Relaxed crystal structures

Ca3SnN3 (R-3), relaxed in r2SCAN:
{"group": "R-3", "cell": {"a": 9.481, "c": 9.948}, "sites": [["Ca", "18f", 0.0353, 0.2795, 0.1908], ["Sn", "6c", 0, 0, 0.3636], ["N", "18f", 0.0366, 0.2231, 0.7065]]}

Ca3SiN3 (R-3), relaxed in r2SCAN:
{"group": "R-3", "cell": {"a": 9.04, "c": 9.092}, "sites": [["Ca", "18f", 0.0497, 0.2806, 0.171], ["Si", "6c", 0, 0, 0.3674], ["N", "18f", 0.0414, 0.2043, 0.692]]}

Mg3GeN3 (R-3), relaxed in r2SCAN:
{"group": "R-3", "cell": {"a": 8.524, "c": 8.865}, "sites": [["Mg", "18f", 0.0172, 0.2791, 0.2108], ["Ge", "6c", 0, 0, 0.3627], ["N", "18f", 0.025, 0.2161, 0.7132]]}

Sr3SnN3 (R-3), relaxed in r2SCAN:
{"group": "R-3", "cell": {"a": 9.939, "c": 10.304}, "sites": [["Sr", "18f", 0.0444, 0.2807, 0.1798], ["Sn", "6c", 0, 0, 0.3653], ["N", "18f", 0.0412, 0.218, 0.701]]}
